Relaxed structures: P42/mnm RuO2(100) on I4/mcm Hf2Si(211)

6 cells of RuO2(100) on 2 of Hf2Si(211), with [010] along [11-3]; the film is strained by +3.1% and +0.8% in the plane and −2.4% along its normal. The learned potential PET-MAD placed the film on the substrate, for up to three pairs of terminations. DFT then relaxed up to 6 Å on each side of the interface, with the rest of the substrate held and the rest of the film rigid, and the same atoms of each slab alone.

The interface (40 Hf, 72 O, 36 Ru and 20 Si atoms), relaxed in r2SCAN+rVV10:
168
Lattice="3.7676 8.1858 0 -10.5867 0 0 0 0 38.4" pbc="T T F"
Si -3.596 7.603 6.717
Si 1.697 7.603 6.717
Hf -4.846 3.167 7.085
Hf 0.448 3.167 7.085
Hf -7.586 5.221 7.352
Hf -2.293 5.221 7.352
Hf -6.3 8.109 7.437
Hf -1.007 8.109 7.437
Hf -7.553 1.966 7.788
Hf -2.26 1.966 7.788
Si -4.914 5.788 7.902
Si 0.379 5.788 7.902
Si -6.202 3.881 9.294
Si -0.908 3.881 9.294
Hf -3.542 7.619 9.52
Hf 1.751 7.619 9.52
Hf -4.798 1.545 9.825
Hf 0.495 1.545 9.825
Hf -3.557 4.382 9.958
Hf 1.737 4.382 9.958
Hf -6.302 6.471 10.274
Hf -1.009 6.471 10.274
Si -7.444 2.035 10.558
Si -2.151 2.035 10.558
Si -8.703 0.177 11.818
Si -3.41 0.177 11.818
Hf -6.063 3.922 12.056
Hf -0.77 3.922 12.056
Hf -3.544 6.015 12.376
Hf 1.749 6.015 12.376
Hf -6.056 0.665 12.532
Hf -0.763 0.665 12.532
Hf -8.831 2.759 12.852
Hf -3.537 2.759 12.852
Si -6.191 6.504 13.09
Si -0.898 6.504 13.09
Si -7.429 4.636 14.339
Si -2.151 4.637 14.387
Hf -8.55 0.187 14.537
Hf -3.323 0.183 14.622
Hf -6.03 2.293 14.882
Hf -0.802 2.297 15.022
Hf 0.51 5.109 14.969
Hf -4.786 5.15 15.072
Hf 3.013 7.216 15.338
Si -8.672 2.815 15.549
Hf -2.287 7.149 15.5
Si -3.463 2.712 15.607
Si -9.909 0.876 16.787
Si -4.679 0.939 17.037
Hf -7.272 4.832 17.111
Hf -2.234 4.473 17.255
Hf -7.295 1.321 17.464
Hf 0.496 6.625 17.634
Hf -4.884 6.753 17.693
Hf 0.867 3.415 18.053
Si 3.13 7.509 18.097
Si -2.282 6.969 18.19
O -7.311 3.171 18.42
O -0.532 4.952 18.37
O 1.889 5.256 18.532
O -3.196 3.328 18.721
O -7.607 0.34 19.174
Hf -2.036 1.634 19.228
O 0.058 1.962 19.255
Hf -5.317 3.253 19.267
Ru -5.482 0.479 19.641
Ru -3.702 5.26 19.695
Ru -6.47 6.098 19.85
Ru -8.476 2.043 19.992
Ru -0.832 3.716 20.049
Ru 1.295 7.375 19.965
O -3.595 0.854 20.433
O -6.552 2.247 20.632
O 1.058 3.646 20.75
O -4.762 6.552 20.671
O -1.906 5.129 20.759
O 3.017 7.499 20.892
O -4.394 3.582 21.06
O -1.457 2.152 21.19
O -7.152 4.88 21.294
O -2.365 7.747 21.307
O -9.119 0.901 21.368
O 0.443 6.352 21.362
Ru 1.559 4.873 22.142
Ru -0.307 0.719 22.168
Ru -3.25 2.115 22.161
Ru -6.134 3.496 22.193
Ru -1.352 6.299 22.179
Ru -4.22 7.657 22.161
O -2.158 0.661 22.979
O -5.03 2.033 22.992
O -7.946 3.397 23.003
O -0.263 4.764 22.981
O -3.161 6.168 22.985
O -6.005 7.497 23.03
O -2.663 3.397 23.439
O -7.413 0.696 23.488
O 0.236 2.035 23.456
O -5.545 4.775 23.471
O 2.155 6.127 23.466
O -0.755 7.504 23.501
Ru -5.615 0.77 24.335
Ru -8.53 2.131 24.327
Ru -0.846 3.485 24.306
Ru -3.736 4.86 24.306
Ru -6.63 6.217 24.322
Ru 1.053 7.585 24.328
O -3.811 0.854 25.173
O -6.713 2.218 25.173
O 0.973 3.583 25.173
O -1.928 4.947 25.173
O -4.829 6.311 25.173
O 2.857 7.676 25.173
O -9.107 0.855 25.645
O -1.422 2.219 25.645
O -4.323 3.583 25.645
O -7.224 4.948 25.645
O 0.462 6.312 25.645
O -2.439 7.676 25.645
Ru -0.326 0.76 26.501
Ru -3.227 2.124 26.501
Ru -6.128 3.489 26.501
Ru 1.558 4.853 26.501
Ru -1.343 6.217 26.501
Ru -4.244 7.581 26.501
O -2.134 0.675 27.352
O -5.035 2.039 27.352
O -7.936 3.404 27.352
O -0.25 4.768 27.352
O -3.151 6.132 27.352
O -6.052 7.497 27.352
O -7.43 0.676 27.836
O 0.255 2.04 27.836
O -2.646 3.404 27.836
O -5.547 4.768 27.836
O 2.139 6.133 27.836
O -0.762 7.497 27.836
Ru -5.62 0.765 28.687
Ru -8.521 2.129 28.687
Ru -0.836 3.493 28.687
Ru -3.736 4.858 28.687
Ru -6.638 6.222 28.687
Ru 1.048 7.586 28.687
O -3.816 0.846 29.545
O -6.717 2.21 29.545
O 0.969 3.575 29.545
O -1.932 4.939 29.545
O -4.833 6.303 29.545
O 2.853 7.668 29.545
O -9.092 0.878 30.039
O -1.407 2.242 30.039
O -4.308 3.607 30.039
O -7.208 4.971 30.039
O 0.477 6.335 30.039
O -2.424 7.699 30.039
Ru -0.363 0.688 30.879
Ru -3.264 2.052 30.879
Ru -6.165 3.416 30.879
Ru 1.52 4.78 30.879
Ru -1.38 6.145 30.879
Ru -4.282 7.509 30.879
O -2.053 0.864 31.779
O -4.954 2.228 31.779
O -7.855 3.593 31.779
O -0.17 4.957 31.779
O -3.071 6.321 31.779
O -5.971 7.686 31.779

The strained slab of P42/mnm RuO2(100) alone (72 O and 36 Ru atoms), relaxed in r2SCAN+rVV10:
108
Lattice="3.7676 8.1858 0 -10.5867 0 0 0 0 25.92" pbc="T T F"
O -7.277 0.769 6.592
O 0.409 2.133 6.592
O -2.492 3.498 6.593
O -5.393 4.862 6.593
O 2.292 6.226 6.593
O -0.608 7.591 6.592
Ru -5.598 0.577 7.502
Ru -8.499 1.942 7.502
Ru -0.813 3.306 7.503
Ru -3.715 4.67 7.502
Ru -6.615 6.035 7.502
Ru 1.07 7.399 7.502
O -3.742 0.774 8.341
O -6.643 2.138 8.341
O 1.042 3.503 8.341
O -1.858 4.867 8.341
O -4.759 6.231 8.341
O 2.927 7.595 8.341
O -9.053 0.727 8.834
O -1.367 2.091 8.834
O -4.268 3.456 8.834
O -7.169 4.82 8.834
O 0.517 6.184 8.834
O -2.384 7.549 8.834
Ru -0.27 0.653 9.687
Ru -3.171 2.017 9.687
Ru -6.072 3.381 9.687
Ru 1.614 4.746 9.687
Ru -1.287 6.11 9.687
Ru -4.188 7.474 9.687
O -2.082 0.557 10.542
O -4.983 1.921 10.542
O -7.884 3.286 10.542
O -0.198 4.65 10.542
O -3.099 6.014 10.542
O -6 7.379 10.542
O -7.376 0.557 11.018
O 0.31 1.921 11.018
O -2.591 3.285 11.018
O -5.492 4.649 11.018
O 2.193 6.014 11.018
O -0.708 7.378 11.018
Ru -5.569 0.641 11.875
Ru -8.47 2.006 11.875
Ru -0.784 3.37 11.875
Ru -3.685 4.734 11.875
Ru -6.586 6.098 11.875
Ru 1.099 7.463 11.875
O -3.757 0.734 12.721
O -6.658 2.098 12.721
O 1.027 3.462 12.721
O -1.874 4.827 12.721
O -4.775 6.191 12.721
O 2.911 7.555 12.721
O -9.053 0.734 13.193
O -1.368 2.099 13.193
O -4.269 3.463 13.193
O -7.17 4.827 13.193
O 0.516 6.191 13.193
O -2.385 7.556 13.193
Ru -0.272 0.639 14.048
Ru -3.173 2.004 14.048
Ru -6.074 3.368 14.048
Ru 1.612 4.732 14.048
Ru -1.289 6.097 14.048
Ru -4.19 7.461 14.048
O -2.08 0.555 14.899
O -4.981 1.919 14.899
O -7.882 3.283 14.899
O -0.196 4.648 14.899
O -3.097 6.012 14.899
O -5.998 7.376 14.899
O -7.377 0.555 15.383
O 0.309 1.919 15.383
O -2.592 3.284 15.383
O -5.493 4.648 15.383
O 2.193 6.012 15.383
O -0.708 7.376 15.383
Ru -5.566 0.644 16.235
Ru -8.467 2.009 16.235
Ru -0.781 3.373 16.235
Ru -3.682 4.737 16.235
Ru -6.583 6.101 16.235
Ru 1.102 7.466 16.235
O -3.762 0.726 17.093
O -6.663 2.09 17.093
O 1.023 3.454 17.093
O -1.878 4.819 17.093
O -4.779 6.183 17.093
O 2.907 7.547 17.093
O -9.038 0.757 17.586
O -1.353 2.122 17.586
O -4.254 3.486 17.586
O -7.154 4.85 17.586
O 0.531 6.215 17.586
O -2.37 7.579 17.586
Ru -0.309 0.567 18.426
Ru -3.21 1.931 18.426
Ru -6.111 3.296 18.426
Ru 1.575 4.66 18.426
Ru -1.327 6.024 18.426
Ru -4.228 7.388 18.426
O -1.999 0.744 19.326
O -4.9 2.108 19.326
O -7.801 3.472 19.326
O -0.115 4.836 19.326
O -3.016 6.201 19.326
O -5.917 7.565 19.326
